Relaxed crystal structures

NaFeO2 (Pna21), relaxed in r2SCAN+rVV10:
{"group": "Pna2_1", "cell": {"a": 5.637, "b": 7.059, "c": 5.339}, "sites": [["Na", "4a", 0.4245, 0.1225, 0.495], ["Fe", "4a", 0.0692, 0.1269, 0.0085], ["O", "4a", 0.3875, 0.1612, 0.9261], ["O", "4a", 0.0448, 0.089, 0.3515]]}

Na2Fe2OS2 (I4/mmm), relaxed in r2SCAN+rVV10:
{"group": "I4/mmm", "cell": {"a": 3.994, "c": 13.941}, "sites": [["Na", "4e", 0, 0, 0.1754], ["Fe", "4c", 0, 0.5, 0], ["S", "4e", 0, 0, 0.3776], ["O", "2a", 0, 0, 0]]}

NaFeF3 (Pnma), relaxed in r2SCAN+rVV10:
{"group": "Pnma", "cell": {"a": 5.612, "b": 7.858, "c": 5.369}, "sites": [["Na", "4c", 0.0605, 0.25, 0.9814], ["Fe", "4b", 0, 0, 0.5], ["F", "4c", 0.4433, 0.25, 0.1209], ["F", "8d", 0.2928, 0.0638, 0.6851]]}

Na2FeCuAs2 (Ibam), relaxed in r2SCAN+rVV10:
{"group": "Ibam", "cell": {"a": 5.709, "b": 13.608, "c": 5.709}, "sites": [["Na", "8j", 0.7348, 0.1739, 0], ["Fe", "4a", 0, 0, 0.25], ["Cu", "4b", 0.5, 0, 0.25], ["As", "8j", 0.2392, 0.1034, 0]]}

Na4Fe2ZnAs4 (I-42m), relaxed in r2SCAN+rVV10:
{"group": "I-42m", "cell": {"a": 5.792, "c": 13.391}, "sites": [["Na", "8i", 0.2556, 0.2556, 0.8264], ["Zn", "2a", 0, 0, 0], ["Fe", "4c", 0, 0.5, 0], ["As", "8i", 0.255, 0.255, 0.1008]]}

Na4MgFe2As4 (I-42m), relaxed in r2SCAN+rVV10:
{"group": "I-42m", "cell": {"a": 5.903, "c": 13.341}, "sites": [["Na", "8i", 0.2635, 0.2635, 0.8246], ["Mg", "2a", 0, 0, 0], ["Fe", "4c", 0, 0.5, 0], ["As", "8i", 0.2605, 0.2605, 0.1002]]}

Na4Fe2BeAs4 (I-42m), relaxed in r2SCAN+rVV10:
{"group": "I-42m", "cell": {"a": 5.743, "c": 13.207}, "sites": [["Na", "8i", 0.2672, 0.2672, 0.8283], ["Be", "2a", 0, 0, 0], ["Fe", "4c", 0, 0.5, 0], ["As", "8i", 0.2385, 0.2385, 0.0992]]}

Na4Fe2SiAs4 (I-42m), relaxed in r2SCAN:
{"group": "I-42m", "cell": {"a": 5.911, "c": 13.305}, "sites": [["Na", "8i", 0.2713, 0.2713, 0.8297], ["Si", "2a", 0, 0, 0], ["Fe", "4c", 0, 0.5, 0], ["As", "8i", 0.2361, 0.2361, 0.1014]]}

Na4Fe2ZnP4 (I-42m), relaxed in r2SCAN:
{"group": "I-42m", "cell": {"a": 5.646, "c": 13.068}, "sites": [["Na", "8i", 0.2605, 0.2605, 0.8252], ["Zn", "2a", 0, 0, 0], ["Fe", "4c", 0, 0.5, 0], ["P", "8i", 0.2527, 0.2527, 0.0971]]}

Na4MoFe2As4 (I-42m), relaxed in r2SCAN+rVV10:
{"group": "I-42m", "cell": {"a": 5.812, "c": 13.373}, "sites": [["Na", "8i", 0.2712, 0.2712, 0.8281], ["Mo", "2a", 0, 0, 0], ["Fe", "4c", 0, 0.5, 0], ["As", "8i", 0.2446, 0.2446, 0.1027]]}

Na4MoFe2As4 (P-42m), relaxed in r2SCAN+rVV10:
{"group": "P-42m", "cell": {"a": 5.791, "c": 6.726}, "sites": [["Na", "4n", 0.261, 0.261, 0.6549], ["Mo", "1a", 0, 0, 0], ["Fe", "2e", 0.5, 0, 0], ["As", "4n", 0.2466, 0.2466, 0.2041]]}

Na4TiFe2As4 (I-42m), relaxed in r2SCAN+rVV10:
{"group": "I-42m", "cell": {"a": 5.82, "c": 13.588}, "sites": [["Na", "8i", 0.2721, 0.2721, 0.8248], ["Ti", "2a", 0, 0, 0], ["Fe", "4c", 0, 0.5, 0], ["As", "8i", 0.2469, 0.2469, 0.1035]]}

Na4Fe2OsAs4 (I-42m), relaxed in r2SCAN+rVV10:
{"group": "I-42m", "cell": {"a": 5.606, "c": 13.9}, "sites": [["Na", "8i", 0.2591, 0.2591, 0.8258], ["Os", "2a", 0, 0, 0], ["Fe", "4c", 0, 0.5, 0], ["As", "8i", 0.2462, 0.2462, 0.1025]]}

NaLi2FeAs2 (I-42d), relaxed in r2SCAN:
{"group": "I-42d", "cell": {"a": 6.18, "c": 11.993}, "sites": [["Fe", "4a", 0, 0, 0], ["Na", "4b", 0, 0, 0.5], ["Li", "8c", 0, 0, 0.2571], ["As", "8d", 0.1956, 0.25, 0.125]]}

Na4WFe2As4 (I-42m), relaxed in r2SCAN+rVV10:
{"group": "I-42m", "cell": {"a": 5.805, "c": 13.41}, "sites": [["Na", "8i", 0.2723, 0.2723, 0.8282], ["W", "2a", 0, 0, 0], ["Fe", "4c", 0, 0.5, 0], ["As", "8i", 0.2436, 0.2436, 0.1036]]}

NaCuFe2S4 (Cm), relaxed in r2SCAN:
{"group": "Cm", "cell": {"a": 7.406, "b": 7.529, "c": 6.512, "beta": 105.19}, "sites": [["Na", "2a", 0.143, 0, 0.597], ["Cu", "2a", 0.0111, 0, 0.0491], ["Fe", "4b", 0.2617, 0.2528, 0.0569], ["S", "2a", 0.3145, 0, 0.2549], ["S", "2a", 0.8054, 0, 0.26], ["S", "4b", 0.964, 0.2529, 0.846]]}

NaCuFe2Se4 (Cm), relaxed in r2SCAN+rVV10:
{"group": "Cm", "cell": {"a": 7.703, "b": 7.713, "c": 6.764, "beta": 107.68}, "sites": [["Na", "2a", 0.668, 0, 0.543], ["Cu", "2a", 0.0164, 0, -0.0215], ["Fe", "4b", 0.2696, 0.2467, -0.0134], ["Se", "2a", 0.3252, 0, 0.2056], ["Se", "2a", 0.8237, 0, 0.1982], ["Se", "4b", 0.9591, 0.2571, 0.7642]]}

NaCuFe2Te4 (Cm), relaxed in r2SCAN:
{"group": "Cm", "cell": {"a": 8.26, "b": 8.243, "c": 7.438, "beta": 107.62}, "sites": [["Na", "2a", 0.661, 0, 0.556], ["Cu", "2a", 0.0062, 0, -0.0173], ["Fe", "4b", 0.2577, 0.2476, -0.0116], ["Te", "2a", 0.3164, 0, 0.2073], ["Te", "2a", 0.8153, 0, 0.2027], ["Te", "4b", 0.9468, 0.2576, 0.7679]]}

NaAgFe2Se4 (Cm), relaxed in r2SCAN+rVV10:
{"group": "Cm", "cell": {"a": 7.914, "b": 7.92, "c": 6.855, "beta": 109.31}, "sites": [["Na", "2a", 0.668, 0, 0.543], ["Ag", "2a", 0.0068, 0, -0.0231], ["Fe", "4b", 0.2565, 0.2474, -0.0247], ["Se", "2a", 0.3403, 0, 0.1892], ["Se", "2a", 0.7915, 0, 0.1842], ["Se", "4b", 0.9416, 0.2722, 0.7555]]}

NaCuFe2S4 (Cm), relaxed in r2SCAN+rVV10:
{"group": "Cm", "cell": {"a": 7.413, "b": 7.475, "c": 6.44, "beta": 107.03}, "sites": [["Na", "2a", 0.722, 0, 0.505], ["Cu", "2a", 0.0783, 0, -0.0488], ["Fe", "4b", 0.3311, 0.2467, -0.0431], ["S", "2a", 0.3834, 0, 0.1658], ["S", "2a", 0.8779, 0, 0.1583], ["S", "4b", 1.0253, 0.2531, 0.7422]]}
